Relaxed structures from a DFT study of NF3 adsorbed on bare monoclinic ZrO2(-111)

They can include metastable forms and reference structures, such as a clean host or a free molecule. Learned potentials proposed many of the starting structures, and made any amorphous part.

A slab (F3NO72Zr36), relaxed in r2SCAN+rVV10 with the first 36 atoms held:
112
Lattice="11.9703 0 0 -4.9808 11.1149 0 0 0 26" pbc="T T F"
O 8.003 3.232 5
O 2.352 6.937 5
O -3.298 10.642 5
O 10.682 0.442 5.446
O 5.032 4.147 5.446
O -0.619 7.852 5.446
O 4.436 0.532 5.537
O -1.214 4.237 5.537
O 5.106 7.942 5.537
O 8.232 0.659 5.926
Zr 9.528 2.347 5.899
O 2.582 4.364 5.926
Zr 3.877 6.052 5.899
O -3.069 8.069 5.926
Zr -1.773 9.757 5.899
O 1.8 2.027 6.142
O 8.12 5.732 6.142
O 2.47 9.437 6.142
Zr 3.832 2.599 6.155
Zr -1.819 6.304 6.155
Zr 4.501 10.009 6.155
Zr 6.307 0.128 6.431
Zr 0.589 0.353 6.428
Zr 0.657 3.833 6.431
Zr 6.909 4.058 6.428
Zr 6.976 7.538 6.431
Zr 1.258 7.763 6.428
O 5.876 2.143 6.948
O 0.226 5.848 6.948
O 6.546 9.553 6.948
O -0.562 2.257 7.149
O 5.758 5.962 7.149
O 0.108 9.667 7.149
O 8.593 3.098 7.498
O 2.943 6.803 7.498
O -2.708 10.508 7.498
O 3.774 2.956 8.139
O -1.877 6.657 8.136
O 4.443 10.36 8.139
O 6.693 0.214 8.511
O 1.042 3.918 8.511
O 7.36 7.625 8.51
O 0.242 0.302 8.737
O 6.561 4.006 8.737
O 0.91 7.713 8.736
Zr 5.54 2.068 9.049
Zr 6.21 9.477 9.05
Zr -0.106 5.772 9.05
O 4.252 0.472 9.205
O -1.396 4.176 9.216
O 4.92 7.881 9.214
Zr -0.277 2.288 9.29
Zr 6.043 5.994 9.29
Zr 0.391 9.699 9.29
Zr 8.617 3.607 9.517
Zr 2.965 7.308 9.52
Zr -2.683 11.019 9.518
O 9.735 1.719 9.594
O 4.091 5.425 9.604
O -1.563 9.134 9.601
Zr 8.449 0.125 9.758
Zr 2.796 3.833 9.761
Zr -2.853 7.537 9.754
O 1.781 1.893 10.073
O 8.1 5.595 10.07
O 2.448 9.296 10.074
O 7.296 1.977 10.298
O 1.648 5.684 10.294
O -4.004 9.389 10.298
O 4.564 2.943 10.669
O -1.091 6.658 10.658
O 5.239 10.359 10.67
O -0.268 2.757 11.316
O 6.069 6.498 11.312
O 0.413 10.206 11.313
O 8.902 3.639 11.658
O 3.248 7.339 11.67
O -2.401 11.052 11.659
O 8.113 0.047 11.858
O 2.459 3.756 11.864
O -3.187 7.459 11.859
Zr 1.431 1.839 12.386
Zr 7.684 2.061 12.378
Zr 7.753 5.542 12.381
Zr 2.037 5.768 12.396
Zr 2.101 9.248 12.378
Zr -3.614 9.476 12.379
Zr -1.147 6.998 12.641
O 0.227 0.163 12.696
Zr 4.513 3.295 12.651
O 6.546 3.866 12.671
O 0.883 7.574 12.659
Zr 5.18 10.706 12.654
O 0.086 5.226 12.805
O 5.761 1.528 12.886
Zr -1.193 3.547 12.903
Zr 5.139 7.253 12.907
O 6.428 8.941 12.874
Zr -0.518 10.957 12.911
O 9.55 1.657 13.277
O 3.935 5.347 13.26
O -1.749 9.072 13.275
O 3.31 1.749 13.366
O -2.342 5.454 13.37
O 3.98 9.161 13.363
O 0.344 2.688 13.812
O 6.662 6.371 13.81
O 1.006 10.066 13.81
N 1.776 6.087 15.022
F 0.548 6.48 15.499
F 2.609 7.061 15.523
F 2.064 5.007 15.796

A slab (F3NO72Zr36), relaxed in r2SCAN+rVV10 with the first 36 atoms held:
112
Lattice="11.9703 0 0 -4.9808 11.1149 0 0 0 26" pbc="T T F"
O 8.003 3.232 5
O 2.352 6.937 5
O -3.298 10.642 5
O 10.682 0.442 5.446
O 5.032 4.147 5.446
O -0.619 7.852 5.446
O 4.436 0.532 5.537
O -1.214 4.237 5.537
O 5.106 7.942 5.537
O 8.232 0.659 5.926
Zr 9.528 2.347 5.899
O 2.582 4.364 5.926
Zr 3.877 6.052 5.899
O -3.069 8.069 5.926
Zr -1.773 9.757 5.899
O 1.8 2.027 6.142
O 8.12 5.732 6.142
O 2.47 9.437 6.142
Zr 3.832 2.599 6.155
Zr -1.819 6.304 6.155
Zr 4.501 10.009 6.155
Zr 6.307 0.128 6.431
Zr 0.589 0.353 6.428
Zr 0.657 3.833 6.431
Zr 6.909 4.058 6.428
Zr 6.976 7.538 6.431
Zr 1.258 7.763 6.428
O 5.876 2.143 6.948
O 0.226 5.848 6.948
O 6.546 9.553 6.948
O -0.562 2.257 7.149
O 5.758 5.962 7.149
O 0.108 9.667 7.149
O 8.593 3.098 7.498
O 2.943 6.803 7.498
O -2.708 10.508 7.498
O 3.775 2.956 8.139
O -1.877 6.66 8.137
O 4.444 10.362 8.139
O 6.694 0.215 8.511
O 1.042 3.919 8.511
O 7.363 7.626 8.511
O 0.242 0.302 8.738
O 6.561 4.007 8.738
O 0.91 7.713 8.737
Zr 5.541 2.068 9.05
Zr 6.212 9.477 9.05
Zr -0.11 5.775 9.053
O 4.25 0.473 9.2
O -1.398 4.176 9.211
O 4.921 7.882 9.208
Zr -0.277 2.289 9.289
Zr 6.043 5.995 9.29
Zr 0.391 9.7 9.289
Zr 8.617 3.607 9.517
Zr 2.967 7.311 9.518
Zr -2.683 11.02 9.518
O 9.736 1.72 9.597
O 4.092 5.425 9.603
O -1.561 9.134 9.606
Zr 8.449 0.126 9.757
Zr 2.798 3.831 9.758
Zr -2.85 7.535 9.759
O 1.78 1.893 10.072
O 8.099 5.596 10.071
O 2.448 9.3 10.072
O 7.295 1.977 10.298
O 1.651 5.683 10.294
O -4.004 9.388 10.3
O 4.564 2.941 10.671
O -1.095 6.651 10.663
O 5.238 10.357 10.671
O -0.264 2.771 11.314
O 6.068 6.5 11.312
O 0.418 10.224 11.307
O 8.899 3.639 11.657
O 3.259 7.343 11.66
O -2.402 11.055 11.66
O 8.114 0.05 11.859
O 2.461 3.758 11.86
O -3.186 7.46 11.865
Zr 1.43 1.842 12.383
Zr 7.682 2.063 12.378
Zr 7.752 5.544 12.381
Zr 2.033 5.773 12.379
Zr 2.101 9.249 12.372
Zr -3.617 9.478 12.379
O 0.885 7.578 12.608
O 0.223 0.167 12.688
Zr 4.509 3.3 12.653
O 6.541 3.87 12.666
Zr -1.147 7.004 12.656
Zr 5.178 10.707 12.654
O 0.093 5.235 12.824
O 5.76 1.534 12.896
Zr -1.194 3.55 12.902
Zr 5.134 7.254 12.908
O 6.427 8.944 12.88
Zr -0.518 10.961 12.908
O 9.55 1.661 13.277
O 3.912 5.363 13.271
O -1.75 9.078 13.276
O 3.308 1.753 13.365
O -2.344 5.447 13.368
O 3.977 9.16 13.363
O 0.341 2.686 13.811
O 6.659 6.37 13.809
O 1.001 10.06 13.806
F 1.571 5.971 15.2
F -0.336 7.015 15.2
N 0.245 5.793 15.615
F 0.355 5.999 16.95

A slab (F3NO72Zr36), relaxed in r2SCAN+rVV10 with the first 36 atoms held:
112
Lattice="11.9703 0 0 -4.9808 11.1149 0 0 0 26" pbc="T T F"
O 8.003 3.232 5
O 2.352 6.937 5
O -3.298 10.642 5
O 10.682 0.442 5.446
O 5.032 4.147 5.446
O -0.619 7.852 5.446
O 4.436 0.532 5.537
O -1.214 4.237 5.537
O 5.106 7.942 5.537
O 8.232 0.659 5.926
Zr 9.528 2.347 5.899
O 2.582 4.364 5.926
Zr 3.877 6.052 5.899
O -3.069 8.069 5.926
Zr -1.773 9.757 5.899
O 1.8 2.027 6.142
O 8.12 5.732 6.142
O 2.47 9.437 6.142
Zr 3.832 2.599 6.155
Zr -1.819 6.304 6.155
Zr 4.501 10.009 6.155
Zr 6.307 0.128 6.431
Zr 0.589 0.353 6.428
Zr 0.657 3.833 6.431
Zr 6.909 4.058 6.428
Zr 6.976 7.538 6.431
Zr 1.258 7.763 6.428
O 5.876 2.143 6.948
O 0.226 5.848 6.948
O 6.546 9.553 6.948
O -0.562 2.257 7.149
O 5.758 5.962 7.149
O 0.108 9.667 7.149
O 8.593 3.098 7.498
O 2.943 6.803 7.498
O -2.708 10.508 7.498
O 3.773 2.953 8.136
O -1.876 6.655 8.139
O 4.444 10.366 8.139
O 6.693 0.213 8.511
O 1.041 3.921 8.51
O 7.363 7.624 8.511
O 0.241 0.302 8.737
O 6.561 4.008 8.736
O 0.911 7.712 8.737
Zr -0.11 5.772 9.05
Zr 6.21 9.478 9.049
Zr 5.544 2.068 9.051
O 4.254 0.471 9.215
O -1.399 4.176 9.213
O 4.921 7.882 9.205
Zr -0.277 2.289 9.289
Zr 6.042 5.994 9.29
Zr 0.393 9.698 9.29
Zr 8.615 3.603 9.52
Zr 2.967 7.315 9.518
Zr -2.683 11.017 9.517
O 9.741 1.72 9.604
O 4.088 5.429 9.602
O -1.565 9.129 9.594
Zr 8.447 0.128 9.761
Zr 2.798 3.832 9.755
Zr -2.852 7.535 9.758
O 1.78 1.891 10.069
O 8.099 5.592 10.074
O 2.45 9.303 10.073
O 7.299 1.979 10.295
O 1.646 5.684 10.298
O -4.004 9.388 10.298
O 4.559 2.953 10.658
O -1.081 6.655 10.67
O 5.234 10.353 10.668
O -0.251 2.793 11.312
O 6.064 6.502 11.312
O 0.402 10.168 11.316
O 8.898 3.635 11.67
O 3.249 7.348 11.659
O -2.398 11.049 11.658
O 8.109 0.051 11.864
O 2.464 3.754 11.858
O -3.188 7.457 11.858
Zr 1.433 1.837 12.381
Zr 7.687 2.063 12.396
Zr 7.752 5.543 12.377
Zr 2.036 5.771 12.379
Zr 2.101 9.249 12.386
Zr -3.616 9.471 12.378
Zr 4.504 3.293 12.641
O 0.226 0.161 12.67
O 6.533 3.87 12.657
Zr -1.14 7.002 12.654
O 0.896 7.573 12.696
Zr 5.182 10.706 12.651
O 5.737 1.521 12.806
Zr -1.181 3.549 12.907
O 0.108 5.236 12.875
Zr 5.133 7.252 12.911
O 6.431 8.939 12.887
Zr -0.523 10.957 12.903
O 9.586 1.642 13.259
O 3.902 5.368 13.275
O -1.75 9.067 13.278
O 3.308 1.749 13.37
O -2.34 5.457 13.362
O 3.98 9.159 13.366
O 0.342 2.666 13.81
O 6.656 6.361 13.81
O 1.014 10.098 13.812
N 7.433 2.391 15.022
F 6.204 2.78 15.499
F 8.262 3.377 15.508
F 7.732 1.321 15.806

A slab (F3NO72Zr36), relaxed in r2SCAN+rVV10 with the first 36 atoms held:
112
Lattice="11.9703 0 0 -4.9808 11.1149 0 0 0 26" pbc="T T F"
O 8.003 3.232 5
O 2.352 6.937 5
O -3.298 10.642 5
O 10.682 0.442 5.446
O 5.032 4.147 5.446
O -0.619 7.852 5.446
O 4.436 0.532 5.537
O -1.214 4.237 5.537
O 5.106 7.942 5.537
O 8.232 0.659 5.926
Zr 9.528 2.347 5.899
O 2.582 4.364 5.926
Zr 3.877 6.052 5.899
O -3.069 8.069 5.926
Zr -1.773 9.757 5.899
O 1.8 2.027 6.142
O 8.12 5.732 6.142
O 2.47 9.437 6.142
Zr 3.832 2.599 6.155
Zr -1.819 6.304 6.155
Zr 4.501 10.009 6.155
Zr 6.307 0.128 6.431
Zr 0.589 0.353 6.428
Zr 0.657 3.833 6.431
Zr 6.909 4.058 6.428
Zr 6.976 7.538 6.431
Zr 1.258 7.763 6.428
O 5.876 2.143 6.948
O 0.226 5.848 6.948
O 6.546 9.553 6.948
O -0.562 2.257 7.149
O 5.758 5.962 7.149
O 0.108 9.667 7.149
O 8.593 3.098 7.498
O 2.943 6.803 7.498
O -2.708 10.508 7.498
O -1.864 6.675 8.127
O 4.457 10.394 8.136
O 3.76 2.973 8.15
O 6.694 0.222 8.514
O 1.054 3.912 8.519
O 7.37 7.64 8.506
O 0.256 0.321 8.727
O 6.557 4.011 8.741
O 0.907 7.705 8.752
Zr 6.205 9.483 9.045
Zr 5.509 2.09 9.081
Zr -0.077 5.76 9.057
O 4.246 0.458 9.171
O -1.401 4.169 9.177
O 4.915 7.898 9.158
Zr -0.295 2.308 9.269
Zr 6.044 6.018 9.293
Zr 0.412 9.7 9.294
Zr 8.606 3.615 9.498
Zr 2.961 7.31 9.522
Zr -2.664 11.009 9.486
O 9.74 1.732 9.607
O 4.112 5.436 9.613
Zr -2.85 7.528 9.734
O -1.545 9.132 9.651
Zr 8.44 0.133 9.755
Zr 2.845 3.853 9.827
O 2.474 9.316 10.045
O 1.759 1.898 10.095
O 8.089 5.603 10.055
O 7.3 1.987 10.303
O 1.669 5.657 10.322
O -3.992 9.422 10.292
O -1.174 6.535 10.635
O 4.515 2.893 10.696
O 5.254 10.375 10.668
O -0.25 2.811 11.346
O 6.111 6.647 11.281
O 0.495 10.285 11.292
O 2.609 0.023 11.646
O 8.95 3.647 11.628
O 3.295 7.398 11.604
O -3.168 7.499 11.848
O 8.131 0.067 11.875
O 2.457 3.724 12.011
Zr 1.478 1.809 12.206
O 0.775 7.633 12.19
Zr 7.654 2.066 12.37
Zr 7.725 5.613 12.354
Zr 2.157 9.182 12.363
Zr -3.604 9.506 12.357
O 6.566 3.892 12.506
Zr 2.054 5.856 12.488
Zr -1.128 7.028 12.584
Zr 5.205 10.751 12.638
O 0.245 0.257 12.684
Zr 4.574 3.402 12.843
Zr -1.311 3.629 12.839
O 5.754 1.517 12.925
O 0.104 5.261 12.941
Zr 5.1 7.297 12.908
O 6.486 9.017 12.912
Zr -0.428 10.883 12.919
O 4.106 5.394 12.999
O -1.727 9.096 13.237
O 9.577 1.757 13.283
O -2.361 5.444 13.318
O 4.05 9.216 13.316
O 3.152 1.559 13.587
F 0.347 2.691 13.844
O 6.664 6.404 13.783
O 1.024 9.95 13.813
F 2.455 7.09 14.062
F 4.703 3.372 14.81
N 2.891 1.964 15.205
O 3.337 1.177 15.875

A slab (F3NO72Zr36), relaxed in r2SCAN+rVV10 with the first 36 atoms held:
112
Lattice="11.9703 0 0 -4.9808 11.1149 0 0 0 26" pbc="T T F"
O 8.003 3.232 5
O 2.352 6.937 5
O -3.298 10.642 5
O 10.682 0.442 5.446
O 5.032 4.147 5.446
O -0.619 7.852 5.446
O 4.436 0.532 5.537
O -1.214 4.237 5.537
O 5.106 7.942 5.537
O 8.232 0.659 5.926
Zr 9.528 2.347 5.899
O 2.582 4.364 5.926
Zr 3.877 6.052 5.899
O -3.069 8.069 5.926
Zr -1.773 9.757 5.899
O 1.8 2.027 6.142
O 8.12 5.732 6.142
O 2.47 9.437 6.142
Zr 3.832 2.599 6.155
Zr -1.819 6.304 6.155
Zr 4.501 10.009 6.155
Zr 6.307 0.128 6.431
Zr 0.589 0.353 6.428
Zr 0.657 3.833 6.431
Zr 6.909 4.058 6.428
Zr 6.976 7.538 6.431
Zr 1.258 7.763 6.428
O 5.876 2.143 6.948
O 0.226 5.848 6.948
O 6.546 9.553 6.948
O -0.562 2.257 7.149
O 5.758 5.962 7.149
O 0.108 9.667 7.149
O 8.593 3.098 7.498
O 2.943 6.803 7.498
O -2.708 10.508 7.498
O 3.775 2.946 8.14
O -1.874 6.678 8.139
O 4.441 10.385 8.136
O 6.701 0.217 8.514
O 1.046 3.909 8.512
O 7.363 7.622 8.511
O 0.246 0.315 8.733
O 6.561 4.005 8.737
O 0.919 7.72 8.743
Zr -0.115 5.781 9.044
Zr 5.546 2.054 9.053
Zr 6.207 9.491 9.081
O 4.248 0.469 9.205
O -1.403 4.183 9.185
O 4.919 7.877 9.193
Zr -0.29 2.294 9.289
Zr 6.049 6.004 9.279
Zr 0.407 9.713 9.292
Zr 8.607 3.62 9.495
Zr 2.972 7.314 9.517
Zr -2.688 10.971 9.504
O 9.742 1.745 9.617
O 4.087 5.42 9.586
O -1.54 9.13 9.608
Zr 2.811 3.846 9.74
Zr 8.483 0.117 9.79
Zr -2.867 7.558 9.776
O 1.787 1.867 10.086
O 8.099 5.613 10.061
O 2.459 9.306 10.092
O 7.302 1.98 10.315
O 1.641 5.674 10.293
O -3.989 9.397 10.283
O 4.564 2.935 10.673
O -1.096 6.63 10.67
O 5.203 10.341 10.658
O -0.227 2.854 11.321
O 6.051 6.487 11.297
O 0.465 10.277 11.304
O 8.92 3.686 11.619
O 3.265 7.311 11.635
O -2.386 11.054 11.676
O 2.455 3.734 11.845
O 8.168 0.083 11.938
O -3.2 7.489 11.886
Zr 1.522 1.761 12.22
Zr 7.674 2.096 12.388
Zr 7.733 5.593 12.367
Zr 2.033 5.745 12.373
Zr 2.128 9.238 12.368
O 0.173 0.259 12.457
Zr -3.604 9.499 12.51
O 6.545 3.895 12.63
Zr -1.109 7.014 12.638
O 0.92 7.555 12.624
Zr 4.513 3.308 12.651
O 6.401 8.945 12.742
Zr -1.306 3.606 12.817
Zr 5.19 10.705 12.763
Zr 5.118 7.281 12.884
Zr -0.481 10.937 12.921
O 5.77 1.563 12.954
O 0.136 5.195 12.967
O -1.554 9.006 13.126
O 3.285 1.754 13.347
O 9.549 1.862 13.31
O 3.897 5.338 13.27
O -2.342 5.444 13.335
O 3.959 9.088 13.345
F 0.362 2.636 13.831
O 6.654 6.405 13.799
O 1.044 10.062 13.809
F -3.489 10.111 14.481
F 5.615 10.78 14.821
N 0.296 0.363 15.459
O 0.353 0.086 16.516
